Relaxed structures: C2/m CuAl(001) on Pm-3m LuMg(100)

3 cells of CuAl(001) on 5 of LuMg(100), with [130] along [012]; the film is strained by −1.7% and −3.7% in the plane and +2.3% along its normal. The learned potential PET-MAD placed the film on the substrate, for up to three pairs of terminations. DFT then relaxed up to 6 Å on each side of the interface, with the rest of the substrate held and the rest of the film rigid, and the same atoms of each slab alone.

The interface (45 Al, 45 Cu, 20 Lu and 20 Mg atoms), relaxed in r2SCAN+rVV10:
130
Lattice="3.7097 7.4193 0 -7.4193 3.7097 0 0 0 44.8" pbc="T T F"
Mg -1.854 1.851 7.291
Mg -5.564 5.561 7.291
Mg -1.854 5.561 7.291
Mg 1.855 5.561 7.291
Mg -1.854 9.27 7.291
Lu -7.418 3.709 9.191
Lu -3.709 3.709 9.191
Lu 0.001 3.709 9.191
Lu -3.709 7.418 9.191
Lu 0.001 7.418 9.191
Mg -1.853 1.853 11.04
Mg -5.563 5.562 11.04
Mg -1.853 5.562 11.04
Mg 1.857 5.562 11.04
Mg -1.853 9.272 11.04
Lu 0 0 12.855
Lu -3.71 3.71 12.855
Lu 0 3.71 12.855
Lu -3.71 7.419 12.855
Lu 0 7.419 12.855
Mg -1.855 1.855 14.71
Mg -5.564 5.564 14.71
Mg -1.855 5.564 14.71
Mg 1.855 5.564 14.71
Mg -1.855 9.274 14.71
Lu -0.076 3.692 16.426
Lu -3.681 3.802 16.479
Lu 3.675 7.389 16.53
Lu 0.053 7.396 16.55
Lu -3.577 7.469 16.565
Mg -5.601 5.729 18.225
Mg 1.697 5.418 18.345
Mg -1.5 9.332 18.427
Mg -1.69 5.365 18.676
Mg -1.93 2.155 18.752
Lu -3.725 10.944 19.839
Lu -3.457 7.697 20.11
Lu -4.312 4.194 20.576
Lu 0.213 7.306 20.659
Lu 0.63 3.562 20.808
Cu -1.569 9.243 21.142
Cu -2.482 2.448 21.53
Cu -1.75 5.034 21.591
Cu 2.28 5.905 21.776
Cu -0.474 1.156 21.956
Cu -4 6.267 22.129
Al -1.967 7.179 22.921
Al -3.043 10.297 22.909
Al 0.267 5.482 23.143
Al -5.898 5.515 23.19
Al -0.45 9.392 23.287
Al -1.036 3.09 23.366
Al 1.741 7.718 23.62
Al -4.56 8.063 23.636
Al -3.297 4.55 23.655
Cu -5.306 3.647 24.829
Cu -0.371 7.361 24.82
Cu -0.059 1.254 24.913
Cu 0.843 3.641 24.855
Cu -2.464 8.737 24.873
Cu -1.263 5.013 24.979
Al -4.035 2.017 26.219
Al -1.321 2.912 26.245
Cu -3.312 4.353 26.239
Al -5.315 5.718 26.172
Al 0.887 5.719 26.183
Al -2.549 6.662 26.185
Cu -4.546 8.03 26.233
Cu 1.651 8.007 26.227
Al -3.77 10.328 26.201
Cu -5.35 3.647 27.527
Cu 0.833 3.646 27.527
Cu -0.403 7.356 27.527
Cu -0.07 1.272 27.607
Cu -1.307 4.981 27.607
Cu -2.543 8.691 27.607
Al -3.264 4.349 28.854
Al -4.5 8.059 28.854
Al 1.682 8.058 28.854
Al -5.744 5.572 29.092
Al 0.439 5.572 29.092
Al -0.797 9.282 29.092
Al -0.801 3.085 29.328
Al -2.038 6.795 29.328
Al -3.274 10.504 29.328
Cu -2.757 2.452 30.575
Cu -3.994 6.161 30.575
Cu 2.189 6.161 30.575
Cu -4.897 3.787 30.654
Cu 1.286 3.787 30.654
Cu 0.049 7.497 30.654
Al -1.51 0.799 31.943
Al -2.747 4.508 31.943
Al -3.984 8.218 31.943
Cu -0.759 3.109 31.961
Al -6.196 5.421 31.979
Al -0.013 5.421 31.979
Cu -1.996 6.818 31.961
Al -1.25 9.131 31.979
Cu -3.233 10.528 31.961
Cu -2.808 2.427 33.265
Cu -4.936 3.78 33.313
Cu 1.246 3.78 33.313
Cu -4.044 6.137 33.265
Cu 2.139 6.137 33.265
Cu 0.01 7.489 33.313
Al -0.717 3.124 34.542
Al -1.953 6.833 34.542
Al -3.19 10.543 34.542
Al -3.187 4.361 34.803
Al -4.424 8.07 34.803
Al 1.759 8.07 34.803
Al -5.669 5.594 35.055
Al 0.514 5.594 35.055
Al -0.723 9.304 35.055
Cu -0.218 1.229 36.325
Cu -1.455 4.938 36.325
Cu -2.691 8.648 36.325
Cu -2.307 2.594 36.394
Cu -3.544 6.303 36.394
Cu 2.639 6.303 36.394
Al -6.312 3.32 37.517
Al -0.13 3.319 37.517
Al -1.366 7.029 37.517
Al -3.625 4.216 37.624
Cu -5.597 5.621 37.596
Cu 0.586 5.621 37.596
Al -4.861 7.926 37.624
Al 1.322 7.926 37.624
Cu -0.651 9.331 37.596

The strained slab of C2/m CuAl(001) alone (45 Al and 45 Cu atoms), relaxed in r2SCAN+rVV10:
90
Lattice="3.7097 7.4193 0 -7.4193 3.7097 0 0 0 28.8" pbc="T T F"
Cu -0.302 1.258 6.476
Cu -1.538 4.968 6.476
Cu -2.775 8.677 6.476
Cu -2.44 2.606 6.564
Cu -3.677 6.316 6.564
Cu 2.506 6.316 6.564
Al -5.65 5.658 7.732
Al 0.533 5.658 7.732
Al -0.703 9.368 7.732
Al -0.59 3.223 7.844
Al -1.826 6.932 7.844
Al -3.063 10.642 7.844
Al -3.222 4.407 8.16
Al -4.458 8.116 8.16
Al 1.725 8.116 8.16
Cu 0.09 1.388 9.518
Cu -5.154 3.763 9.502
Cu 1.029 3.763 9.502
Cu -1.147 5.097 9.518
Cu -0.208 7.473 9.502
Cu -2.384 8.807 9.518
Al -3.917 2.116 10.803
Al -1.161 3.031 10.84
Al -5.154 5.825 10.803
Al 1.029 5.825 10.803
Al -2.397 6.74 10.84
Al -3.634 10.45 10.84
Cu -3.155 4.428 10.863
Cu -4.392 8.138 10.863
Cu 1.791 8.138 10.863
Cu -5.202 3.752 12.147
Cu 0.981 3.752 12.147
Cu -0.256 7.462 12.147
Cu 0.078 1.378 12.227
Cu -1.159 5.087 12.227
Cu -2.396 8.797 12.227
Al -3.116 4.455 13.475
Al -4.353 8.164 13.475
Al 1.83 8.164 13.475
Al -5.596 5.678 13.713
Al 0.587 5.678 13.713
Al -0.65 9.387 13.713
Al -0.653 3.191 13.948
Al -1.89 6.9 13.948
Al -3.126 10.61 13.948
Cu -2.609 2.558 15.196
Cu -3.846 6.267 15.196
Cu 2.337 6.267 15.196
Cu -4.749 3.893 15.274
Cu 1.434 3.893 15.274
Cu 0.197 7.603 15.274
Al -1.363 0.905 16.564
Cu -0.612 3.215 16.582
Al -2.599 4.614 16.564
Al -6.048 5.527 16.6
Al 0.134 5.527 16.6
Cu -1.848 6.924 16.582
Al -3.836 8.324 16.564
Al -1.102 9.237 16.6
Cu -3.085 10.634 16.582
Cu -2.66 2.533 17.885
Cu -4.789 3.885 17.934
Cu 1.394 3.885 17.934
Cu -3.896 6.242 17.885
Cu 2.286 6.242 17.885
Cu 0.158 7.595 17.934
Al -0.569 3.23 19.163
Al -1.805 6.939 19.163
Al -3.042 10.649 19.163
Al -3.039 4.466 19.424
Al -4.276 8.176 19.424
Al 1.907 8.176 19.424
Al -5.521 5.7 19.676
Al 0.662 5.7 19.676
Al -0.575 9.41 19.676
Cu -0.07 1.335 20.946
Cu -1.307 5.044 20.946
Cu -2.543 8.754 20.946
Cu -2.159 2.7 21.014
Cu -3.396 6.409 21.014
Cu 2.787 6.409 21.014
Al -6.165 3.425 22.137
Al 0.018 3.425 22.137
Al -1.218 7.135 22.137
Al -3.477 4.322 22.244
Cu -5.449 5.727 22.217
Cu 0.733 5.727 22.217
Al -4.714 8.032 22.244
Al 1.469 8.032 22.244
Cu -0.503 9.436 22.217

The interface (45 Al, 45 Cu, 20 Lu and 20 Mg atoms), relaxed in r2SCAN+rVV10:
130
Lattice="3.7097 7.4193 0 -7.4193 3.7097 0 0 0 44.8" pbc="T T F"
Mg -1.854 1.851 7.23
Mg -5.564 5.561 7.23
Mg -1.854 5.561 7.23
Mg 1.855 5.561 7.23
Mg -1.854 9.27 7.23
Lu -7.418 3.709 9.13
Lu -3.709 3.709 9.13
Lu 0.001 3.709 9.13
Lu -3.709 7.418 9.13
Lu 0.001 7.418 9.13
Mg -1.853 1.853 10.979
Mg -5.563 5.562 10.979
Mg -1.853 5.562 10.979
Mg 1.857 5.562 10.979
Mg -1.853 9.272 10.979
Lu 0 0 12.795
Lu -3.71 3.71 12.795
Lu 0 3.71 12.795
Lu -3.71 7.419 12.795
Lu 0 7.419 12.795
Mg -1.855 1.855 14.65
Mg -5.564 5.564 14.65
Mg -1.855 5.564 14.65
Mg 1.855 5.564 14.65
Mg -1.855 9.274 14.65
Lu -7.333 3.735 16.439
Lu -0.053 3.666 16.423
Lu -0.058 7.363 16.379
Lu -3.679 7.485 16.438
Lu -3.695 3.721 16.497
Mg -2.067 1.778 18.214
Mg 1.815 5.586 18.159
Mg -5.326 5.593 18.299
Mg -1.95 5.847 18.633
Mg -1.693 9.017 18.611
Lu -0.079 3.535 19.687
Lu -7.336 3.817 19.717
Lu -3.679 3.716 20.559
Lu 0.686 7.352 20.616
Lu -4.409 7.592 20.611
Cu -6.068 5.187 21.48
Cu -2.2 6.242 21.584
Cu -1.536 8.707 21.58
Cu -1.201 2.403 21.688
Cu -0.206 4.927 21.864
Cu -3.538 10.007 21.966
Cu -3.191 1.889 23.061
Al -5.176 3.33 23.105
Al 1.034 3.258 23.062
Al -2.259 4.209 23.147
Cu -4.247 5.639 23.072
Cu 1.832 5.598 23.09
Al 2.597 7.936 23.132
Al -0.33 7.011 23.241
Al -3.421 7.917 23.276
Cu -1.109 2.547 24.529
Cu -0.165 4.919 24.514
Cu -6.366 4.957 24.455
Cu -2.334 6.231 24.617
Cu -1.423 8.701 24.567
Cu -3.595 10.015 24.576
Al -3.064 1.927 25.763
Al -4.306 5.623 25.756
Al 1.879 5.636 25.772
Al 0.655 3.149 26.028
Al -5.543 3.187 26.051
Al -0.592 6.86 26.066
Al -0.609 0.687 26.278
Al -1.835 4.36 26.294
Al -3.086 8.101 26.303
Cu -3.794 3.748 27.544
Cu -5.031 7.458 27.544
Cu 1.152 7.458 27.544
Cu -5.934 5.084 27.623
Cu 0.249 5.084 27.623
Cu -0.988 8.793 27.623
Cu -0.56 0.695 28.93
Al -2.548 2.095 28.912
Al -5.997 3.008 28.949
Al 0.186 3.008 28.949
Cu -1.797 4.405 28.93
Al -3.784 5.805 28.912
Al 2.399 5.805 28.912
Al -1.051 6.717 28.949
Cu -3.033 8.115 28.93
Cu -3.844 3.73 30.236
Cu -5.08 7.439 30.236
Cu 1.103 7.439 30.236
Cu -5.984 5.065 30.316
Cu 0.199 5.065 30.316
Cu -1.037 8.774 30.316
Al -0.521 0.722 31.564
Al -1.758 4.432 31.564
Al -2.994 8.142 31.564
Al -3.001 1.946 31.802
Al -4.238 5.655 31.802
Al 1.945 5.655 31.802
Al -5.478 3.168 32.037
Al 0.705 3.168 32.037
Al -0.532 6.878 32.037
Cu -1.253 2.53 33.281
Cu -3.385 3.878 33.323
Cu -2.49 6.24 33.281
Cu -4.621 7.588 33.323
Cu 1.562 7.588 33.323
Cu -3.726 9.95 33.281
Cu -5.422 3.198 34.603
Cu 0.761 3.198 34.603
Cu -0.476 6.907 34.603
Al 0.009 0.888 34.663
Al -3.44 1.799 34.684
Al -1.228 4.597 34.663
Al -4.677 5.508 34.684
Al 1.506 5.508 34.684
Al -2.465 8.307 34.663
Cu -1.282 2.517 35.977
Cu -3.399 3.873 36.017
Cu -2.518 6.227 35.977
Cu -4.636 7.582 36.017
Cu 1.547 7.582 36.017
Cu -3.755 9.937 35.977
Al -5.438 3.189 37.189
Al 0.745 3.189 37.189
Al -0.491 6.899 37.189
Al -0.415 0.744 37.682
Al -3.016 1.937 37.682
Al -1.651 4.454 37.682
Al -4.253 5.646 37.682
Al 1.93 5.646 37.682
Al -2.888 8.163 37.682

The strained slab of C2/m CuAl(001) alone (45 Al and 45 Cu atoms), relaxed in r2SCAN+rVV10:
90
Lattice="3.7097 7.4193 0 -7.4193 3.7097 0 0 0 28.8" pbc="T T F"
Cu -0.988 2.607 6.529
Cu -6.445 4.91 6.507
Cu -0.262 4.91 6.507
Cu -2.225 6.317 6.529
Cu -1.498 8.62 6.507
Cu -3.461 10.026 6.529
Al -5.047 3.315 7.663
Al 1.136 3.315 7.662
Al -2.362 4.21 7.693
Al -0.101 7.024 7.663
Al -3.598 7.92 7.694
Al 2.584 7.919 7.693
Cu -3.095 1.904 7.839
Cu -4.332 5.614 7.839
Cu 1.851 5.614 7.839
Cu -6.355 4.939 9.111
Cu -0.172 4.939 9.111
Cu -1.409 8.649 9.111
Cu -1.09 2.573 9.164
Cu -2.327 6.282 9.164
Cu -3.563 9.992 9.164
Al -3.034 1.927 10.394
Al -4.27 5.636 10.394
Al 1.913 5.636 10.394
Al -5.498 3.163 10.606
Al 0.685 3.163 10.606
Al -0.552 6.873 10.605
Al -0.586 0.68 10.866
Al -1.823 4.39 10.866
Al -3.059 8.099 10.867
Cu -3.771 3.747 12.119
Cu -5.008 7.457 12.119
Cu 1.175 7.457 12.119
Cu -5.911 5.083 12.197
Cu 0.272 5.083 12.197
Cu -0.965 8.792 12.197
Cu -0.537 0.694 13.505
Al -2.525 2.094 13.487
Al -5.974 3.007 13.523
Al 0.209 3.007 13.523
Cu -1.774 4.404 13.505
Al -3.761 5.804 13.487
Al 2.422 5.804 13.487
Al -1.027 6.716 13.523
Cu -3.01 8.114 13.505
Cu -3.82 3.729 14.81
Cu -5.057 7.438 14.81
Cu 1.126 7.438 14.81
Cu -5.96 5.064 14.89
Cu 0.222 5.064 14.89
Cu -1.014 8.773 14.89
Al -0.498 0.721 16.138
Al -1.735 4.431 16.138
Al -2.971 8.141 16.138
Al -2.978 1.944 16.376
Al -4.215 5.654 16.376
Al 1.968 5.654 16.376
Al -5.455 3.167 16.611
Al 0.728 3.167 16.611
Al -0.509 6.877 16.611
Cu -1.23 2.529 17.856
Cu -3.361 3.877 17.897
Cu -2.466 6.239 17.856
Cu -4.598 7.587 17.897
Cu 1.585 7.587 17.897
Cu -3.703 9.949 17.856
Al 0.032 0.887 19.237
Cu -5.399 3.197 19.177
Cu 0.784 3.197 19.177
Al -1.205 4.596 19.237
Cu -0.453 6.906 19.177
Al -2.441 8.306 19.237
Al -3.417 1.798 19.258
Al -4.654 5.507 19.258
Al 1.529 5.507 19.258
Cu -1.258 2.516 20.551
Cu -3.376 3.872 20.591
Cu -2.495 6.226 20.551
Cu -4.612 7.581 20.591
Cu 1.57 7.581 20.591
Cu -3.731 9.936 20.551
Al -5.415 3.188 21.763
Al 0.768 3.188 21.763
Al -0.468 6.898 21.763
Al -0.392 0.743 22.256
Al -2.993 1.935 22.256
Al -1.628 4.453 22.256
Al -4.23 5.645 22.256
Al 1.953 5.645 22.256
Al -2.865 8.162 22.256

The interface (45 Al, 45 Cu, 20 Lu and 20 Mg atoms), relaxed in r2SCAN+rVV10:
130
Lattice="3.7097 7.4193 0 -7.4193 3.7097 0 0 0 44.8" pbc="T T F"
Mg -1.854 1.851 7.012
Mg -5.564 5.561 7.012
Mg -1.854 5.561 7.012
Mg 1.855 5.561 7.012
Mg -1.854 9.27 7.012
Lu -7.418 3.709 8.912
Lu -3.709 3.709 8.912
Lu 0.001 3.709 8.912
Lu -3.709 7.418 8.912
Lu 0.001 7.418 8.912
Mg -1.853 1.853 10.761
Mg -5.563 5.562 10.761
Mg -1.853 5.562 10.761
Mg 1.857 5.562 10.761
Mg -1.853 9.272 10.761
Lu 0 0 12.577
Lu -3.71 3.71 12.577
Lu 0 3.71 12.577
Lu -3.71 7.419 12.577
Lu 0 7.419 12.577
Mg -1.855 1.855 14.432
Mg -5.564 5.564 14.432
Mg -1.855 5.564 14.432
Mg 1.855 5.564 14.432
Mg -1.855 9.274 14.432
Lu -3.733 3.697 16.236
Lu 0.018 3.728 16.235
Lu -3.715 7.429 16.211
Lu 0.002 7.431 16.233
Lu -3.71 11.114 16.224
Mg -1.862 5.598 17.904
Mg -1.827 1.819 17.951
Mg 1.923 5.521 18.127
Mg -5.587 5.59 18.067
Mg -1.931 9.314 18.09
Lu -3.587 3.602 19.787
Lu 0.017 7.399 19.787
Lu -0.247 3.859 19.907
Lu -3.617 7.269 19.885
Lu -0.038 0.213 20.021
Al 1.845 5.136 21.579
Al -1.852 9.699 21.648
Al -2.464 1.57 21.849
Al -1.441 6.154 21.998
Al -4.131 5.259 22.065
Cu -1.93 3.844 22.181
Al 0.178 2.286 22.276
Cu -3.371 7.941 22.447
Cu 3.21 6.931 22.554
Cu 0.863 6.886 23.04
Cu -3.878 3.089 23.363
Cu -5.998 4.333 23.432
Cu 0.075 4.531 23.384
Cu -5.223 6.847 23.47
Cu -1.144 8.167 23.458
Al 2.088 5.292 24.563
Al -1.867 3.877 24.697
Al -3.014 7.48 24.829
Al 0.724 8.736 24.838
Al -0.448 0.246 24.902
Al -4.354 5.039 24.977
Al 0.594 2.8 25.242
Al -0.534 6.266 25.15
Al -1.803 9.936 25.189
Cu -2.548 5.644 26.449
Cu -1.327 1.956 26.452
Cu -3.467 3.265 26.523
Cu -4.735 7.009 26.502
Cu 1.474 6.982 26.514
Cu -3.819 9.346 26.461
Al -0.074 0.293 27.813
Cu 0.676 2.603 27.831
Al -1.311 4.003 27.813
Al -4.76 4.916 27.849
Al 1.423 4.916 27.849
Cu -0.56 6.313 27.831
Al -2.548 7.713 27.813
Al 0.186 8.625 27.849
Cu -1.797 10.022 27.831
Cu -1.371 1.928 29.136
Cu -2.607 5.638 29.136
Cu -3.844 9.347 29.136
Cu -3.51 3.263 29.216
Cu -4.747 6.972 29.216
Cu 1.436 6.972 29.216
Al 0.715 2.63 30.464
Al -0.521 6.34 30.464
Al -1.758 10.05 30.464
Al -1.765 3.853 30.702
Al -3.001 7.563 30.702
Al 3.182 7.563 30.702
Al -4.241 5.076 30.937
Al 1.942 5.076 30.937
Al 0.705 8.786 30.937
Cu -6.197 4.443 32.185
Cu -0.015 4.443 32.185
Cu -1.251 8.152 32.185
Cu -0.918 2.069 32.264
Cu -2.154 5.778 32.264
Cu -3.391 9.488 32.264
Al -4.937 2.797 33.539
Al 1.246 2.797 33.539
Cu -4.199 5.101 33.545
Cu 1.983 5.101 33.545
Al 0.009 6.506 33.539
Cu 0.747 8.81 33.545
Al -2.224 3.698 33.585
Al -3.46 7.408 33.585
Al 2.723 7.408 33.585
Cu -0.948 2.064 34.874
Cu -6.225 4.426 34.852
Cu -0.043 4.426 34.852
Cu -2.184 5.773 34.874
Cu -1.279 8.136 34.852
Cu -3.421 9.483 34.874
Al -4.129 5.126 36.184
Al 2.054 5.126 36.184
Al 0.817 8.835 36.184
Al 0.678 2.605 36.501
Al -0.559 6.315 36.501
Al -1.796 10.025 36.501
Al -1.705 3.871 36.624
Al -2.942 7.581 36.624
Al 3.241 7.581 36.624
Cu -3.658 3.221 37.786
Cu -4.895 6.931 37.786
Cu 1.288 6.931 37.786
Cu -5.817 4.561 37.858
Cu 0.366 4.561 37.858
Cu -0.871 8.271 37.858

The strained slab of C2/m CuAl(001) alone (45 Al and 45 Cu atoms), relaxed in r2SCAN+rVV10:
90
Lattice="3.7097 7.4193 0 -7.4193 3.7097 0 0 0 28.8" pbc="T T F"
Al -2.606 1.518 6.514
Cu -1.874 3.823 6.542
Al -3.842 5.228 6.513
Al 2.34 5.228 6.514
Cu -3.111 7.533 6.542
Cu 3.072 7.533 6.542
Al 0.077 2.413 6.634
Al -1.159 6.122 6.634
Al -2.396 9.832 6.634
Cu -3.911 3.144 7.715
Cu -5.148 6.853 7.715
Cu 1.035 6.854 7.715
Cu -6.019 4.502 7.801
Cu 0.164 4.502 7.8
Cu -1.073 8.212 7.8
Al -1.8 3.847 9.068
Al -3.037 7.557 9.068
Al 3.146 7.557 9.068
Al -4.273 5.084 9.323
Al 1.909 5.084 9.324
Al 0.672 8.794 9.323
Al 0.674 2.611 9.596
Al -0.563 6.321 9.596
Al -1.799 10.031 9.596
Cu -1.287 1.958 10.836
Cu -2.523 5.667 10.836
Cu -3.76 9.377 10.836
Cu -3.435 3.303 10.897
Cu -4.671 7.013 10.897
Cu 1.511 7.013 10.897
Al -0.047 0.31 12.2
Cu 0.704 2.619 12.219
Al -1.283 4.019 12.2
Al -4.732 4.932 12.237
Al 1.451 4.932 12.237
Cu -0.532 6.329 12.219
Al -2.52 7.729 12.2
Al 0.214 8.642 12.237
Cu -1.769 10.039 12.219
Cu -1.343 1.944 13.524
Cu -2.579 5.654 13.524
Cu -3.816 9.363 13.524
Cu -3.483 3.279 13.604
Cu -4.719 6.989 13.604
Cu 1.464 6.989 13.604
Al 0.743 2.646 14.852
Al -0.493 6.356 14.852
Al -1.73 10.066 14.852
Al -1.737 3.869 15.09
Al -2.973 7.579 15.09
Al 3.21 7.579 15.09
Al -4.213 5.092 15.325
Al 1.969 5.092 15.325
Al 0.733 8.802 15.325
Cu -6.169 4.459 16.573
Cu 0.013 4.459 16.573
Cu -1.223 8.169 16.573
Cu -0.89 2.085 16.651
Cu -2.126 5.794 16.651
Cu -3.363 9.504 16.651
Al -4.909 2.813 17.927
Al 1.274 2.813 17.927
Cu -4.171 5.117 17.933
Cu 2.011 5.117 17.933
Al 0.037 6.523 17.927
Cu 0.775 8.826 17.933
Al -2.196 3.714 17.973
Al -3.432 7.424 17.973
Al 2.751 7.424 17.973
Cu -6.197 4.442 19.24
Cu -0.015 4.442 19.24
Cu -1.251 8.152 19.24
Cu -0.92 2.08 19.262
Cu -2.156 5.79 19.262
Cu -3.393 9.499 19.262
Al -2.864 1.432 20.572
Al -4.101 5.142 20.572
Al 2.082 5.142 20.572
Al 0.705 2.621 20.889
Al -0.531 6.331 20.889
Al -1.768 10.041 20.889
Al -1.677 3.887 21.012
Al -2.914 7.597 21.012
Al 3.269 7.597 21.012
Cu -3.63 3.237 22.174
Cu -5.789 4.577 22.246
Cu 0.394 4.577 22.246
Cu -4.867 6.947 22.174
Cu 1.316 6.947 22.174
Cu -0.843 8.287 22.246
